Relaxed structures: Au(111) on TeO2(100) (paratellurite structure)

The metal film is strained to fit the substrate, and the learned potential PET-MAD placed it. DFT then relaxed the substrate's upper half and the film's two nearest planes, with the rest of the film rigid.

The strained film alone (60 Au atoms), relaxed in r2SCAN+rVV10:
60
Lattice="4.7876 7.63 0 -9.5752 7.63 0 0 0 30.1963" pbc="T T F"
Au -0.642 2.665 17.463
Au -4.789 5.209 17.467
Au -1.916 5.21 17.467
Au 0.957 5.21 17.468
Au -8.938 7.754 17.464
Au -6.066 7.751 17.464
Au -3.193 7.753 17.465
Au -0.321 7.753 17.465
Au 2.553 7.753 17.465
Au -7.343 10.294 17.465
Au -4.471 10.294 17.464
Au -1.598 10.296 17.464
Au 1.274 10.294 17.464
Au -5.746 12.839 17.467
Au -2.874 12.841 17.467
Au -0.86 1.022 19.855
Au -2.133 3.566 19.854
Au 0.739 3.568 19.853
Au -6.286 6.11 19.855
Au -3.413 6.109 19.854
Au -0.541 6.111 19.856
Au 2.332 6.109 19.854
Au -7.563 8.653 19.855
Au -4.69 8.652 19.854
Au -1.818 8.653 19.855
Au 1.055 8.652 19.854
Au -5.963 11.196 19.853
Au -3.091 11.197 19.853
Au -0.218 11.197 19.853
Au -4.371 13.74 19.855
Au -2.377 1.938 22.203
Au 0.496 1.938 22.203
Au -3.654 4.482 22.203
Au -0.781 4.482 22.203
Au 2.092 4.482 22.203
Au -7.803 7.025 22.203
Au -4.93 7.025 22.203
Au -2.058 7.025 22.203
Au 0.815 7.025 22.203
Au 3.687 7.025 22.203
Au -6.207 9.568 22.203
Au -3.334 9.568 22.203
Au -0.462 9.568 22.203
Au -4.611 12.112 22.203
Au -1.739 12.112 22.203
Au -0.887 2.786 24.57
Au -5.037 5.329 24.57
Au -2.164 5.329 24.57
Au 0.709 5.329 24.57
Au -9.186 7.873 24.57
Au -6.313 7.873 24.57
Au -3.441 7.873 24.57
Au -0.568 7.873 24.57
Au 2.304 7.873 24.57
Au -7.59 10.416 24.57
Au -4.717 10.416 24.57
Au -1.845 10.416 24.57
Au 1.028 10.416 24.57
Au -5.994 12.959 24.57
Au -3.122 12.959 24.57

The substrate's slab alone (48 O and 24 Te atoms), relaxed in r2SCAN+rVV10:
72
Lattice="4.7876 7.63 0 -9.5752 7.63 0 0 0 30.1963" pbc="T T F"
Te -2.52 5.615 5.5
Te 2.268 5.615 5.5
Te -2.52 13.245 5.5
O -3.99 4.493 5.656
O 0.797 4.493 5.656
O -3.99 12.123 5.656
O -7.94 7.189 6.24
O -3.152 7.189 6.24
O 1.636 7.189 6.24
O -0.763 2.267 6.436
O -5.55 9.897 6.436
O -0.763 9.897 6.436
O -6.291 5.097 7.035
O -1.504 5.097 7.035
O -6.291 12.727 7.035
Te -0.168 3.647 7.432
Te -4.956 11.277 7.432
Te -0.168 11.277 7.432
Te -9.478 7.7 7.74
Te -4.69 7.699 7.74
Te 0.097 7.699 7.74
O -8.327 9.084 8.291
O -3.539 9.084 8.291
O 1.249 9.084 8.291
O -4.062 6.246 8.774
O 0.726 6.246 8.774
O -4.062 13.876 8.774
O -1.657 3.333 8.88
O -6.445 10.963 8.88
O -1.657 10.963 8.88
O -5.94 8.119 9.389
O -1.153 8.119 9.389
O 3.635 8.119 9.389
Te -2.279 1.908 9.929
Te -7.066 9.537 9.929
Te -2.279 9.537 9.929
Te -2.542 5.705 10.098
Te 2.246 5.705 10.098
Te -2.542 13.335 10.098
O -3.726 4.333 10.658
O 1.061 4.333 10.658
O -3.726 11.963 10.658
O -7.917 7.153 11.144
O -3.13 7.153 11.144
O 1.658 7.153 11.144
O -0.753 2.427 11.313
O -5.54 10.057 11.313
O -0.753 10.057 11.313
O -6.117 5.248 11.778
O -1.33 5.248 11.778
O -6.117 12.878 11.778
Te -0.131 3.91 12.329
Te -4.919 11.54 12.329
Te -0.131 11.54 12.329
Te -4.622 7.468 12.583
Te 0.165 7.468 12.583
Te -4.623 15.098 12.583
O -8.05 8.883 12.997
O -3.262 8.883 12.998
O 1.526 8.883 12.998
O -4.063 6.053 13.555
O 0.724 6.053 13.555
O -4.063 13.683 13.555
O -1.666 3.372 13.848
O -6.454 11.002 13.848
O -1.666 11.002 13.848
O -0.773 0.683 14.364
O -5.561 8.312 14.364
O -0.773 8.312 14.364
Te -7.057 9.4 14.545
Te -2.27 9.4 14.545
Te 2.518 9.4 14.545

The strained film alone (60 Au atoms), relaxed in r2SCAN+rVV10:
60
Lattice="4.7876 7.63 0 -9.5752 7.63 0 0 0 30.1963" pbc="T T F"
Au -0.68 2.511 16.689
Au -4.829 5.055 16.689
Au -1.956 5.055 16.689
Au 0.916 5.055 16.689
Au -8.978 7.598 16.689
Au -6.106 7.598 16.689
Au -3.233 7.598 16.689
Au -0.361 7.598 16.689
Au 2.512 7.598 16.689
Au -7.382 10.141 16.689
Au -4.51 10.141 16.689
Au -1.637 10.141 16.689
Au 1.235 10.142 16.689
Au -5.787 12.685 16.689
Au -2.914 12.685 16.689
Au -0.843 0.836 19.086
Au -2.119 3.38 19.086
Au 0.753 3.38 19.086
Au -6.269 5.923 19.086
Au -3.396 5.923 19.086
Au -0.523 5.923 19.086
Au 2.349 5.923 19.086
Au -7.545 8.466 19.086
Au -4.673 8.466 19.086
Au -1.8 8.466 19.086
Au 1.072 8.466 19.086
Au -5.949 11.01 19.086
Au -3.077 11.01 19.086
Au -0.204 11.01 19.086
Au -4.354 13.553 19.086
Au 0.592 1.712 21.433
Au -3.558 4.255 21.433
Au -0.685 4.255 21.433
Au 2.187 4.255 21.433
Au -7.707 6.798 21.433
Au -4.834 6.798 21.433
Au -1.962 6.798 21.433
Au 0.911 6.798 21.433
Au 3.783 6.798 21.433
Au -6.111 9.342 21.433
Au -3.239 9.342 21.433
Au -0.366 9.342 21.433
Au 2.507 9.342 21.433
Au -4.515 11.885 21.433
Au -1.643 11.885 21.433
Au -0.792 2.559 23.8
Au -4.941 5.103 23.8
Au -2.068 5.103 23.8
Au 0.804 5.103 23.8
Au -9.09 7.646 23.8
Au -6.217 7.646 23.8
Au -3.345 7.646 23.8
Au -0.472 7.646 23.8
Au 2.4 7.646 23.8
Au -7.494 10.189 23.8
Au -4.622 10.189 23.8
Au -1.749 10.189 23.8
Au 1.124 10.189 23.8
Au -5.898 12.733 23.8
Au -3.026 12.733 23.8
